Relaxed point defects in Cd2Te2O7 (P-1)

Each is one defect in a periodic cell, named by the atoms that it adds and removes. Nearby atoms may have rearranged, and its site needn't be the most stable one. Unless it was free, the lattice is the bulk crystal's, which may come from another functional.

One interstitial Te atom (Cd16O56Te17, charge -3, atomic moments summing to 0.8 μB), loosely relaxed in r2SCAN:
89
Lattice="-5.5952 8.1458 -0.0022 -1.9343 -0.0917 -9.8323 -9.2963 -8.1498 0.0061" pbc="T T T"
Cd -12.828 -0.07 -9.802
Cd -9.405 -0.147 -9.778
Cd -5.806 -0.084 -9.773
O -14.777 -1.38 -9.702
O -11.126 1.235 -9.5
O -4.116 1.281 -9.378
O -7.49 1.211 -9.153
O -9.715 -4.268 -8.979
O -14.449 1.474 -8.93
Te -15.916 -0.12 -8.792
O -11.082 3.734 -8.777
O -12.853 -4.452 -8.74
Cd -7.498 -2.943 -8.734
O -7.829 3.755 -8.578
Cd -5.629 4.795 -8.639
Cd -11.281 -2.809 -8.538
Cd -9.486 5.205 -8.535
O -9.312 -1.479 -8.093
O -5.647 -1.525 -8.052
O -7.839 6.695 -7.963
O -12.88 -1.406 -7.905
Te -3.857 2.105 -7.666
O -11.373 -6.664 -7.623
Te -11.315 2.222 -7.593
O -5.716 2.679 -7.636
Te -9.394 -5.416 -7.52
Te -7.623 2.175 -7.539
O -9.434 1.615 -7.421
O -7.675 -4.695 -7.329
O -4.365 0.505 -6.694
O -7.148 0.47 -6.613
O -6.065 5.503 -6.507
O -10.48 -2.881 -6.331
O -7.49 -2.157 -6.341
Te -5.814 -0.878 -6.312
Te -9.325 -1.37 -6.154
O -14.135 0.463 -6.186
Te -13.007 -1.039 -6.061
O -3.64 3.089 -6.07
O -9.181 5.65 -6.124
O -11.352 -0.145 -6.02
O -11.029 3.296 -6.019
Te -7.544 6.538 -5.949
O -7.651 2.945 -5.845
Cd -5.606 3.804 -5.128
Cd -7.401 -4.107 -5.046
O -9.419 -5.146 -4.8
Cd -11.379 -4.087 -4.691
Cd -9.452 3.955 -4.708
O -8.954 -2.562 -4.224
O -7.302 5.286 -4.191
Te -9.244 -6.727 -3.844
O -13.355 -3.353 -3.77
O -5.844 -3.197 -3.831
O -12.959 2.078 -3.741
O -12.547 -0.497 -3.594
Te -11.286 0.904 -3.565
O -5.831 2.227 -3.632
Te -3.657 0.848 -3.475
Te -7.406 1.172 -3.459
O -11.362 -6.074 -3.432
O -8.823 2.415 -3.289
O -5.15 -0.644 -3.197
O -2.303 -0.507 -3.02
O -9.734 -0.398 -2.974
O -11.086 -2.909 -2.622
O -9.338 5.268 -2.507
Te -9.261 -2.171 -2.412
Te -5.606 -2.253 -2.255
Te -7.53 5.793 -2.334
Te -12.989 -2.34 -2.241
O -7.424 -1.583 -2.182
O -5.754 6.446 -2.215
O -9.238 -6.411 -1.915
O -8.939 -3.895 -1.806
O -11.383 1.357 -1.723
O -3.866 1.386 -1.719
O -7.153 1.253 -1.631
O -7.21 4.147 -1.55
Cd -7.36 -5.273 -1.188
Cd -11.025 -4.975 -1.24
O -5.682 -3.832 -1.16
Cd -5.534 2.808 -1.105
Cd -9.277 2.966 -1.139
O -3.783 4.24 -1.044
Cd -0.915 0.119 -0.943
O -9.54 -1.584 -0.622
O -2.281 -1.58 -0.602
O -5.441 -1.348 -0.588

One interstitial O atom (Cd16O57Te16, charge +2), loosely relaxed in r2SCAN:
89
Lattice="-5.5952 8.1458 -0.0022 -1.9343 -0.0917 -9.8323 -9.2963 -8.1498 0.0061" pbc="T T T"
Cd -11.234 -8.206 -9.758
Cd -13.092 -0.076 -9.757
O -7.509 1.354 -9.265
O -11.221 1.142 -9.195
O -14.892 1.172 -9.176
O -3.947 1.202 -9.154
Cd -11.233 -2.903 -8.757
O -11.017 3.721 -8.822
Cd -9.364 5.229 -8.802
O -12.939 -4.4 -8.665
Cd -7.563 -3.112 -8.727
Cd -5.717 5.007 -8.644
O -9.627 -4.432 -8.45
O -9.407 -1.449 -8.376
O -5.579 -1.575 -8.167
O -7.532 6.606 -8.206
O -13.023 -1.545 -8.074
O -7.844 3.823 -8.014
O -13.075 2.573 -7.732
Te -11.192 2.215 -7.637
Te -3.787 2.191 -7.556
Te -9.354 -6.033 -7.503
Te -7.533 2.079 -7.5
O -5.688 2.64 -7.47
O -11.232 -6.598 -7.435
O -9.37 1.55 -7.301
O -14.499 0.344 -6.664
O -7.043 0.345 -6.747
O -7.853 -2.484 -6.538
Te -9.324 -1.275 -6.511
O -11.612 0.518 -6.517
O -4.202 0.455 -6.541
Te -5.505 -0.953 -6.425
Te -12.981 -0.839 -6.354
O -5.98 5.598 -6.393
O -10.924 -2.318 -6.336
Te -7.45 6.794 -6.338
O -11.094 3.333 -6.156
O -9.172 5.893 -6.235
O -3.612 3.093 -5.931
O -9.361 -5.335 -5.76
O -7.608 2.637 -5.465
Cd -7.438 -4.099 -5.081
Cd -11.131 -4.036 -4.873
Cd -5.533 3.982 -4.939
Cd -9.404 4.104 -4.862
O -12.367 1.88 -4.249
O -9.651 1.846 -4.042
O -7.382 5.099 -3.965
O -9.18 -3.182 -3.912
Te -7.5 1.24 -3.929
O -5.692 -3.26 -3.831
O -13.091 -3.185 -3.818
O -5.729 2.055 -3.684
Te -3.794 0.804 -3.525
Te -9.569 -7.023 -3.408
O -10.978 -5.787 -3.422
O -9.728 -0.66 -3.427
O -5.059 -0.649 -3.366
O -7.788 -5.878 -3.255
Te -11.011 0.716 -3.312
O -12.469 -0.519 -3.208
O -2.196 -0.426 -3.196
O -5.534 6.539 -2.459
O -7.417 -1.655 -2.439
Te -9.257 -2.317 -2.272
Te -5.57 -2.263 -2.254
Te -7.402 5.939 -2.279
Te -13.008 -2.301 -2.175
O -11.14 -2.806 -2.1
O -3.687 -2.75 -2.145
O -7.764 1.678 -2.081
O -3.791 1.451 -1.777
O -11.061 1.516 -1.661
O -9.449 -6.71 -1.572
Cd -5.636 2.768 -1.329
O -7.097 4.389 -1.234
Cd -11.193 -5.115 -1.075
O -9.005 -3.785 -1.132
O -5.783 -3.78 -1.083
Cd -9.289 3.117 -1.127
O -3.993 4.312 -1.063
Cd -7.431 -5.299 -0.941
O -9.4 -1.169 -0.78
O -5.508 -1.17 -0.713
O -1.921 -1.219 -0.666
O -12.923 -1.272 -0.602
Cd -7.463 0.08 -0.265
Cd -3.754 0.041 -0.004

One interstitial O atom (Cd16O57Te16, charge -2), loosely relaxed in r2SCAN:
89
Lattice="-5.5952 8.1458 -0.0022 -1.9343 -0.0917 -9.8323 -9.2963 -8.1498 0.0061" pbc="T T T"
Cd -11.2 -8.114 -9.805
Cd -9.378 -0.048 -9.669
O -11.438 1.267 -9.27
O -3.876 1.267 -9.292
O -7.365 1.19 -9.222
O -14.826 1.362 -9.24
Cd -9.335 5.241 -8.793
O -12.947 -4.391 -8.683
Cd -7.503 -3.057 -8.66
O -11.037 3.77 -8.716
Cd -5.716 5.017 -8.688
Cd -11.314 -2.909 -8.639
O -7.761 3.709 -8.525
O -9.614 -4.263 -8.328
O -7.498 6.669 -8.257
O -13.249 -1.513 -8.172
O -5.485 -1.513 -8.197
O -9.343 -1.499 -8.062
O -9.411 1.577 -7.698
Te -7.528 2.099 -7.558
Te -11.25 2.199 -7.628
Te -3.808 2.162 -7.598
O -5.675 2.644 -7.605
O -11.23 -6.501 -7.531
Te -9.375 -5.943 -7.528
O -13.101 2.77 -7.529
O -7.071 0.352 -6.722
O -14.596 0.475 -6.723
O -11.796 0.513 -6.722
O -4.172 0.511 -6.688
O -7.153 -2.359 -6.413
Te -5.711 -0.983 -6.421
Te -13.097 -0.86 -6.427
O -5.995 5.588 -6.436
O -9.035 5.662 -6.361
Te -7.497 6.756 -6.374
O -11.432 -2.188 -6.319
Te -9.436 -1.786 -6.186
O -11.024 3.024 -5.967
O -3.679 3.113 -5.976
O -9.499 -5.251 -5.752
O -7.651 2.783 -5.821
O -9.545 -0.15 -5.377
Cd -7.374 -4.139 -5.047
Cd -5.63 3.918 -5.011
Cd -11.285 -4.033 -4.871
Cd -9.327 4.046 -4.839
O -7.403 5.136 -4.006
O -9.299 -2.974 -3.861
O -13.128 -3.298 -3.77
O -5.639 -3.224 -3.788
Te -9.378 -6.746 -3.608
O -7.793 -5.717 -3.58
Te -11.002 0.662 -3.546
Te -3.784 0.768 -3.473
O -5.892 2.251 -3.524
O -10.954 -5.689 -3.397
O -12.411 -0.69 -3.378
Te -7.487 1.186 -3.445
O -9.016 2.337 -3.373
O -2.328 -0.49 -3.263
O -5.164 -0.552 -3.164
O -9.644 -0.428 -2.772
O -5.561 6.506 -2.562
O -7.41 -1.739 -2.356
Te -7.405 5.935 -2.313
Te -5.563 -2.289 -2.168
Te -13.028 -2.248 -2.229
O -3.683 -2.688 -2.085
Te -9.271 -2.274 -2.129
O -11.16 -2.714 -1.943
O -11.208 1.458 -1.841
O -3.739 1.483 -1.76
O -9.297 -6.731 -1.717
O -7.412 1.383 -1.57
Cd -7.395 -5.365 -1.255
O -7.151 4.363 -1.302
O -9.022 -3.877 -1.186
Cd -11.108 -5.111 -1.111
O -5.755 -3.843 -1.062
Cd -5.583 2.816 -1.095
Cd -9.289 3.013 -1.13
O -4.004 4.407 -1.056
O -1.847 -1.214 -0.708
O -13 -1.132 -0.717
O -5.498 -1.279 -0.571
O -9.293 -1.336 -0.47
Cd -11.173 0.017 -0.08
Cd -3.67 0.013 -0.036

One interstitial O atom (Cd16O57Te16, charge -4), loosely relaxed in r2SCAN:
89
Lattice="-5.5952 8.1458 -0.0022 -1.9343 -0.0917 -9.8323 -9.2963 -8.1498 0.0061" pbc="T T T"
Cd -11.238 -8.187 -9.818
Cd -13.141 -0.09 -9.761
Cd -5.696 -0.06 -9.742
O -3.941 1.191 -9.189
O -14.849 1.284 -9.18
O -7.525 1.25 -9.209
O -11.318 1.026 -9.101
O -11.716 3.623 -8.903
O -7.343 3.904 -8.924
Cd -9.304 5.179 -8.842
O -12.863 -4.455 -8.657
Cd -7.698 -3.095 -8.723
Cd -5.509 5.101 -8.744
Cd -11.2 -2.902 -8.647
O -9.53 2.952 -8.404
O -9.62 -4.425 -8.228
O -5.545 -1.665 -8.173
O -9.249 -1.481 -8.235
O -7.52 6.681 -8.233
O -13.068 -1.584 -8.117
Te -7.721 2.443 -7.73
Te -11.19 2.194 -7.634
O -11.284 -6.657 -7.498
Te -3.834 2.115 -7.522
Te -9.392 -6.134 -7.406
O -5.642 2.573 -7.403
O -13.131 2.475 -7.19
O -9.45 0.963 -7.077
O -14.66 0.268 -6.688
O -7.158 0.064 -6.59
O -4.316 0.359 -6.567
Te -9.001 -0.866 -6.458
O -5.985 5.453 -6.49
O -7.496 -2.395 -6.448
Te -5.663 -1.165 -6.38
O -11.766 0.44 -6.407
O -8.926 5.47 -6.415
Te -7.431 6.658 -6.352
O -11.251 -2.206 -6.323
Te -12.879 -1.071 -6.296
O -10.971 3.156 -6.045
O -3.553 3.025 -5.894
O -9.593 -5.416 -5.634
Cd -7.465 -4.205 -5.134
Cd -5.518 3.886 -4.975
Cd -11.161 -3.898 -4.856
O -7.511 2.822 -4.863
Cd -9.351 4.124 -4.683
O -7.307 5.328 -4.04
O -13.159 -3.092 -3.919
O -5.742 -3.146 -3.915
O -9.15 -3.009 -3.945
Te -9.403 -6.691 -3.551
Te -7.518 1.409 -3.62
O -7.784 -5.695 -3.498
O -5.554 2.057 -3.465
Te -11.102 0.871 -3.419
Te -3.836 0.879 -3.447
O -10.888 -5.534 -3.301
O -5.12 -0.576 -3.329
O -9.427 2.189 -3.339
O -12.565 -0.536 -3.21
O -9.736 -0.474 -3.219
O -2.308 -0.423 -3.14
O -7.426 -1.552 -2.408
O -3.736 -2.734 -2.252
Te -13.007 -2.197 -2.273
Te -9.269 -2.2 -2.275
Te -5.602 -2.223 -2.288
Te -7.438 6.027 -2.315
O -5.561 6.558 -2.323
O -11.124 -2.652 -2.206
O -3.716 1.443 -1.671
O -7.489 1.688 -1.701
O -9.32 -6.681 -1.623
O -11.262 1.442 -1.649
O -7.195 4.401 -1.393
O -3.836 4.329 -1.292
O -9.022 -3.722 -1.164
O -5.919 -3.749 -1.218
Cd -5.543 2.901 -1.171
Cd -7.485 -5.331 -1.103
Cd -11.126 -5.121 -1.055
Cd -9.334 3.058 -1.13
O -9.356 -1.196 -0.659
O -5.487 -1.208 -0.69
O -12.919 -1.289 -0.602
O -1.976 -1.249 -0.632
Cd -7.446 0.079 -0.119

One interstitial O atom (Cd16O57Te16, charge +1, atomic moments summing to 0.9 μB), loosely relaxed in r2SCAN:
89
Lattice="-5.5952 8.1458 -0.0022 -1.9343 -0.0917 -9.8323 -9.2963 -8.1498 0.0061" pbc="T T T"
Cd -11.193 -8.209 -9.735
O -11.308 1.179 -9.256
O -14.849 1.173 -9.183
O -7.405 1.167 -9.165
O -3.912 1.173 -9.163
O -11.011 3.728 -8.784
O -12.905 -4.415 -8.694
Cd -7.516 -3.106 -8.748
Cd -11.234 -2.929 -8.709
Cd -5.687 5.032 -8.707
Cd -9.356 5.235 -8.745
O -9.6 -4.425 -8.55
O -7.77 3.704 -8.498
O -9.395 -1.499 -8.275
O -7.503 6.598 -8.212
O -5.597 -1.563 -8.135
O -13.083 -1.547 -8.12
Te -11.204 2.181 -7.655
O -13.079 2.632 -7.67
Te -3.779 2.178 -7.579
O -5.652 2.636 -7.551
O -11.217 -6.588 -7.475
Te -9.357 -6 -7.532
O -9.38 1.529 -7.457
Te -7.518 2.114 -7.522
O -14.522 0.393 -6.645
O -7.06 0.355 -6.641
O -11.654 0.467 -6.632
O -4.21 0.451 -6.552
O -7.785 -2.44 -6.521
O -5.916 5.605 -6.454
Te -9.326 -1.316 -6.412
Te -5.593 -0.893 -6.403
Te -13.055 -0.846 -6.401
O -10.918 -2.361 -6.317
O -9.086 5.735 -6.323
Te -7.454 6.72 -6.324
O -11.068 3.14 -6.055
O -3.612 3.081 -5.955
O -9.415 -5.237 -5.824
O -7.615 2.796 -5.764
Cd -7.431 -4.082 -5.15
Cd -5.58 3.953 -5.025
Cd -11.164 -4.029 -4.835
Cd -9.36 4.094 -4.843
O -12.73 2.044 -4.211
O -7.338 5.291 -4.085
O -9.162 -3.018 -4.004
O -13.149 -3.212 -3.851
O -5.722 -3.182 -3.885
O -5.825 2.254 -3.574
O -11.101 -5.836 -3.461
Te -11.071 0.685 -3.476
Te -3.881 0.903 -3.471
Te -7.491 1.28 -3.546
Te -9.763 -7.158 -3.403
O -9.043 2.401 -3.409
O -12.509 -0.586 -3.305
O -5.139 -0.554 -3.27
O -8.069 -5.828 -3.238
O -2.239 -0.326 -3.154
O -9.623 -0.529 -3.136
O -5.554 6.56 -2.456
O -3.677 -2.696 -2.298
Te -9.255 -2.315 -2.269
Te -5.554 -2.279 -2.258
O -7.405 -1.699 -2.318
Te -7.404 5.924 -2.316
O -11.141 -2.777 -2.222
Te -13.008 -2.27 -2.246
O -11.205 1.442 -1.787
O -7.415 1.43 -1.667
O -3.81 1.503 -1.719
O -9.606 -6.821 -1.582
O -7.159 4.317 -1.396
O -9.059 -3.908 -1.29
Cd -9.242 3.021 -1.152
Cd -11.182 -5.103 -1.084
O -5.708 -3.847 -1.15
O -3.945 4.352 -1.103
Cd -7.397 -5.305 -0.976
Cd -5.596 2.819 -1.025
O -1.922 -1.294 -0.67
O -12.912 -1.244 -0.669
O -9.387 -1.35 -0.64
O -5.437 -1.296 -0.649
Cd -7.424 -0.028 -0.084
Cd -11.131 -0.01 -0.028
Cd -3.699 -0.002 -0.026

One interstitial O atom (Cd16O57Te16, charge -1, atomic moments summing to 0.8 μB), loosely relaxed in r2SCAN:
89
Lattice="-5.5952 8.1458 -0.0022 -1.9343 -0.0917 -9.8323 -9.2963 -8.1498 0.0061" pbc="T T T"
Cd -11.201 -8.158 -9.814
Cd -9.382 -0.055 -9.663
O -3.897 1.232 -9.265
O -11.439 1.252 -9.259
O -7.362 1.187 -9.207
O -14.823 1.322 -9.219
Cd -9.353 5.238 -8.768
O -12.907 -4.4 -8.711
Cd -7.527 -3.074 -8.679
O -11.063 3.774 -8.731
Cd -5.707 5.028 -8.704
Cd -11.283 -2.893 -8.623
O -7.75 3.727 -8.559
O -9.62 -4.292 -8.361
O -5.591 -1.556 -8.152
O -13.184 -1.519 -8.154
O -7.495 6.662 -8.242
O -9.306 -1.517 -8.038
O -9.406 1.599 -7.705
Te -7.526 2.134 -7.57
Te -11.25 2.206 -7.633
Te -3.803 2.175 -7.62
O -5.663 2.664 -7.623
O -11.24 -6.545 -7.518
Te -9.382 -5.958 -7.531
O -13.108 2.751 -7.524
O -14.579 0.432 -6.706
O -7.039 0.404 -6.691
O -11.772 0.519 -6.684
O -4.203 0.467 -6.677
Te -5.66 -0.881 -6.417
Te -13.088 -0.842 -6.417
O -5.964 5.6 -6.437
O -9.054 5.697 -6.356
Te -7.478 6.749 -6.36
O -7.4 -2.327 -6.302
O -11.297 -2.237 -6.269
Te -9.348 -1.734 -6.161
O -11.02 3.056 -5.987
O -3.68 3.075 -5.981
O -9.502 -5.275 -5.764
O -7.652 2.834 -5.845
O -9.433 -0.112 -5.376
Cd -7.365 -4.187 -5.035
Cd -5.637 3.922 -5.002
Cd -11.29 -4.049 -4.858
Cd -9.324 4.062 -4.83
O -9.308 -2.886 -3.987
O -7.398 5.168 -4.01
O -13.152 -3.268 -3.8
O -5.637 -3.233 -3.808
Te -9.383 -6.785 -3.572
O -7.793 -5.754 -3.57
Te -11.047 0.698 -3.522
Te -3.774 0.772 -3.458
O -5.898 2.256 -3.519
O -10.945 -5.7 -3.393
O -12.454 -0.652 -3.358
Te -7.491 1.186 -3.434
O -9.017 2.342 -3.376
O -5.148 -0.566 -3.203
O -2.314 -0.475 -3.222
O -9.677 -0.408 -2.779
O -5.568 6.517 -2.499
O -7.417 -1.726 -2.435
Te -7.414 5.932 -2.297
Te -13.03 -2.252 -2.238
Te -9.271 -2.255 -2.189
Te -5.575 -2.29 -2.192
O -3.695 -2.689 -2.088
O -11.152 -2.716 -2.031
O -11.22 1.479 -1.82
O -9.309 -6.74 -1.685
O -3.746 1.474 -1.742
O -7.421 1.389 -1.557
O -9.024 -3.895 -1.33
O -7.163 4.351 -1.307
Cd -7.405 -5.372 -1.223
Cd -11.114 -5.114 -1.12
O -5.776 -3.833 -1.072
Cd -5.581 2.821 -1.097
Cd -9.284 3.022 -1.136
O -3.97 4.387 -1.075
O -12.967 -1.169 -0.696
O -1.877 -1.237 -0.671
O -5.531 -1.271 -0.596
O -9.271 -1.373 -0.494
Cd -11.151 -0.003 -0.09
Cd -3.696 -0.016 -0.033

One interstitial O atom (Cd16O57Te16, charge -3, atomic moments summing to 0.9 μB), loosely relaxed in r2SCAN:
89
Lattice="-5.5952 8.1458 -0.0022 -1.9343 -0.0917 -9.8323 -9.2963 -8.1498 0.0061" pbc="T T T"
Cd -11.248 -8.152 -9.814
Cd -5.699 -0.103 -9.771
Cd -13.129 -0.038 -9.75
O -7.539 1.195 -9.212
O -4.015 1.204 -9.178
O -14.865 1.306 -9.21
O -11.245 1.075 -9.087
O -11.588 3.685 -8.904
O -7.311 3.822 -8.8
Cd -9.267 5.16 -8.849
Cd -5.543 5.155 -8.76
Cd -7.69 -3.132 -8.735
O -12.963 -4.451 -8.625
Cd -11.23 -2.905 -8.648
O -9.654 -4.408 -8.255
O -7.491 6.672 -8.256
O -5.457 -1.677 -8.185
O -9.217 -1.476 -8.221
O -9.481 2.991 -8.164
O -13.065 -1.549 -8.127
Te -7.694 2.298 -7.687
Te -11.232 2.244 -7.615
O -11.309 -6.638 -7.548
Te -3.861 2.104 -7.513
Te -9.419 -6.111 -7.432
O -13.149 2.523 -7.296
O -5.712 2.476 -7.261
O -9.254 0.954 -6.965
O -14.678 0.312 -6.716
O -7.045 0.011 -6.59
O -4.241 0.326 -6.556
O -7.419 -2.444 -6.484
O -11.689 0.477 -6.472
O -5.962 5.487 -6.481
Te -5.535 -1.217 -6.387
Te -8.845 -0.921 -6.449
O -8.911 5.534 -6.402
Te -7.393 6.707 -6.376
O -11.3 -2.224 -6.322
Te -12.829 -1.047 -6.31
O -11.041 3.144 -5.989
O -3.574 3.011 -5.896
O -9.595 -5.383 -5.661
Cd -7.498 -4.195 -5.103
O -7.549 2.761 -5.123
Cd -5.535 3.906 -4.978
Cd -11.18 -3.896 -4.851
Cd -9.355 4.135 -4.713
O -7.321 5.205 -3.971
O -5.746 -3.153 -3.896
O -13.164 -3.072 -3.919
O -9.175 -3.001 -3.936
Te -7.532 1.441 -3.693
Te -9.434 -6.697 -3.552
O -7.803 -5.718 -3.497
Te -3.856 0.853 -3.462
O -5.623 2.119 -3.516
Te -11.115 0.859 -3.42
O -9.361 2.263 -3.364
O -10.932 -5.545 -3.32
O -5.162 -0.57 -3.312
O -12.564 -0.51 -3.227
O -9.741 -0.467 -3.206
O -2.353 -0.464 -3.203
O -7.445 -1.577 -2.369
O -5.576 6.575 -2.37
Te -13.03 -2.182 -2.273
Te -9.294 -2.202 -2.26
Te -5.615 -2.238 -2.271
Te -7.445 6.014 -2.296
O -11.154 -2.656 -2.194
O -3.741 -2.73 -2.213
O -3.76 1.436 -1.692
O -11.229 1.467 -1.66
O -7.477 1.661 -1.736
O -9.369 -6.664 -1.628
O -7.188 4.426 -1.287
O -3.899 4.358 -1.262
O -5.919 -3.767 -1.194
O -9.063 -3.731 -1.158
Cd -5.571 2.876 -1.167
Cd -9.31 3.05 -1.153
Cd -7.508 -5.324 -1.126
Cd -11.169 -5.104 -1.06
O -5.496 -1.227 -0.676
O -1.953 -1.199 -0.656
O -12.929 -1.244 -0.624
O -9.388 -1.2 -0.64
Cd -7.455 0.031 -0.174

Cd in place of one Te atom (Cd17O56Te15, charge +4, atomic moments summing to 1.7 μB), loosely relaxed in r2SCAN:
88
Lattice="-5.5952 8.1458 -0.0022 -1.9343 -0.0917 -9.8323 -9.2963 -8.1498 0.0061" pbc="T T T"
Cd -5.658 -0.165 -9.679
Cd -16.729 -0.149 -9.709
Cd -9.49 -0.018 -9.607
O -11.327 1.375 -9.317
O -14.794 1.155 -9.228
O -3.906 0.958 -9.081
O -7.427 0.933 -8.941
O -7.841 3.688 -8.857
O -12.81 -4.569 -8.786
O -9.624 -4.497 -8.669
Cd -5.632 5.048 -8.706
Cd -9.44 5.288 -8.671
Cd -11.209 -2.956 -8.586
O -11.079 3.883 -8.393
O -13.085 -1.584 -8.204
O -9.202 -1.531 -8.06
O -7.647 6.542 -8.089
Cd -7.508 -3.12 -8.044
O -5.814 -1.435 -7.695
Te -7.579 2.298 -7.675
O -5.67 2.59 -7.715
Te -9.403 -6.071 -7.574
Te -3.777 2.107 -7.596
O -11.246 -6.699 -7.517
O -9.394 1.618 -7.491
Te -11.253 2.2 -7.547
O -13.131 2.662 -7.491
O -11.656 0.396 -6.816
O -14.524 0.374 -6.681
Te -13.046 -0.923 -6.459
O -5.852 5.63 -6.493
O -11.181 -2.257 -6.39
O -4.192 0.457 -6.251
Te -7.364 6.773 -6.207
O -8.322 -2.738 -6.064
O -3.62 -2.163 -6.053
Te -9.509 -1.309 -6.133
O -7.594 3.093 -6.02
O -3.651 3.113 -6.034
O -9.606 -5.291 -5.884
Te -5.325 -1.061 -5.939
O -11.134 2.848 -5.762
O -6.876 0.143 -5.496
O -5.895 -2.606 -5.091
Cd -7.601 -4.469 -5.023
Cd -5.562 3.939 -5.01
Cd -11.241 -4.034 -4.86
Cd -9.328 3.896 -4.847
O -7.232 5.32 -4.259
O -10.014 -2.149 -4.138
O -8.656 1.744 -3.763
O -13.122 -3.201 -3.746
O -5.151 -0.396 -3.663
O -5.669 2.073 -3.749
O -7.726 -6.142 -3.605
Te -7.083 0.777 -3.568
Te -3.697 0.932 -3.5
Te -11.409 0.836 -3.377
Te -9.431 -7.021 -3.327
O -10.731 -5.64 -3.322
O -7.736 -1.006 -3.183
O -2.441 -0.557 -3.168
O -12.784 -0.516 -3.047
Cd -5.994 -2.54 -2.904
O -9.462 4.943 -2.776
O -8.118 -3.481 -2.485
Te -9.35 -1.984 -2.378
Te -7.676 5.742 -2.44
O -10.217 -0.209 -2.189
Te -13.097 -2.301 -2.112
O -5.724 6.356 -2.092
O -11.258 2.101 -1.962
O -11.01 -2.84 -1.837
O -7.032 1.112 -1.68
O -3.816 1.36 -1.674
O -7.285 4.058 -1.687
O -9.327 -6.681 -1.466
Cd -9.048 2.703 -1.52
Cd -5.568 2.796 -1.203
Cd -11.277 -5.195 -1.102
Cd -7.591 -5.214 -1.019
O -3.922 4.269 -1.043
O -2.479 -1.682 -0.715
O -5.604 -1.417 -0.711
O -8.868 -1.637 -0.589
O -5.583 -2.678 -0.462
O -12.917 -1.306 -0.518
Cd -11.084 0.027 -0.051

Cd in place of one Te atom (Cd17O56Te15, charge -2), loosely relaxed in r2SCAN:
88
Lattice="-5.5952 8.1458 -0.0022 -1.9343 -0.0917 -9.8323 -9.2963 -8.1498 0.0061" pbc="T T T"
Cd -1.961 -0.052 -9.792
Cd -5.688 -0.165 -9.685
O -14.849 1.206 -9.221
O -7.467 1.232 -9.18
O -3.924 1.165 -9.164
O -11.355 0.985 -9.096
O -10.928 3.532 -8.845
O -12.939 -4.464 -8.683
Cd -7.487 -3.098 -8.694
Cd -11.235 -2.939 -8.705
Cd -9.419 5.217 -8.745
Cd -5.748 4.91 -8.641
O -9.59 -4.399 -8.503
O -5.706 -1.875 -8.339
O -9.29 -1.496 -8.266
O -7.82 3.687 -8.287
O -7.556 6.612 -8.236
O -13.061 -1.592 -8.112
O -13.082 2.655 -7.703
Te -9.345 -6.016 -7.557
Te -11.227 2.128 -7.611
O -11.185 -6.555 -7.509
Te -3.789 2.106 -7.505
O -5.677 2.564 -7.486
Te -7.543 2.017 -7.428
O -9.434 1.503 -7.344
O -7.286 0.292 -6.653
O -14.484 0.364 -6.698
O -11.731 0.513 -6.452
O -4.019 0.541 -6.453
O -5.983 5.618 -6.452
O -7.814 -2.479 -6.354
Te -9.225 -1.229 -6.406
Te -13.02 -0.911 -6.385
Te -7.502 6.794 -6.362
O -10.951 -2.24 -6.349
Cd -5.567 -1.086 -6.345
O -9.088 5.762 -6.277
O -11.133 3.147 -6.039
O -3.602 3.229 -5.998
O -9.419 -5.313 -5.809
O -7.61 2.752 -5.649
Cd -7.479 -4.181 -5.003
Cd -5.569 3.983 -5.012
Cd -11.17 -3.983 -4.903
Cd -9.362 4.096 -4.881
O -9.285 -3.027 -3.951
O -7.351 5.166 -4.006
O -5.709 -3.173 -3.927
O -13.104 -3.197 -3.811
Te -7.521 1.387 -3.615
Te -9.363 -6.786 -3.474
O -7.725 -5.798 -3.475
O -5.135 -0.589 -3.518
Te -3.772 0.801 -3.492
O -5.862 2.337 -3.522
O -10.857 -5.624 -3.353
Te -11.187 0.778 -3.422
O -9.108 2.452 -3.407
O -2.31 -0.461 -3.299
O -12.576 -0.545 -3.211
O -9.762 -0.492 -3.201
O -7.462 -1.669 -2.503
O -5.563 6.514 -2.47
Te -9.302 -2.251 -2.26
Te -5.601 -2.225 -2.316
Te -7.43 5.952 -2.314
O -3.721 -2.686 -2.225
Te -13.051 -2.278 -2.188
O -11.178 -2.697 -2.033
O -3.78 1.371 -1.717
O -11.162 1.474 -1.695
O -7.491 1.469 -1.696
O -9.308 -6.706 -1.593
O -7.169 4.387 -1.286
O -9.038 -3.803 -1.227
Cd -9.248 3.071 -1.181
Cd -7.42 -5.299 -1.076
O -5.8 -3.738 -1.145
Cd -5.619 2.77 -1.104
O -3.991 4.315 -1.077
Cd -11.151 -5.163 -1.048
O -5.531 -1.093 -0.844
O -9.351 -1.258 -0.652
O -1.911 -1.186 -0.733
O -13.001 -1.272 -0.596
Cd -7.447 0.027 -0.069
Cd -11.197 -0.051 -0.008
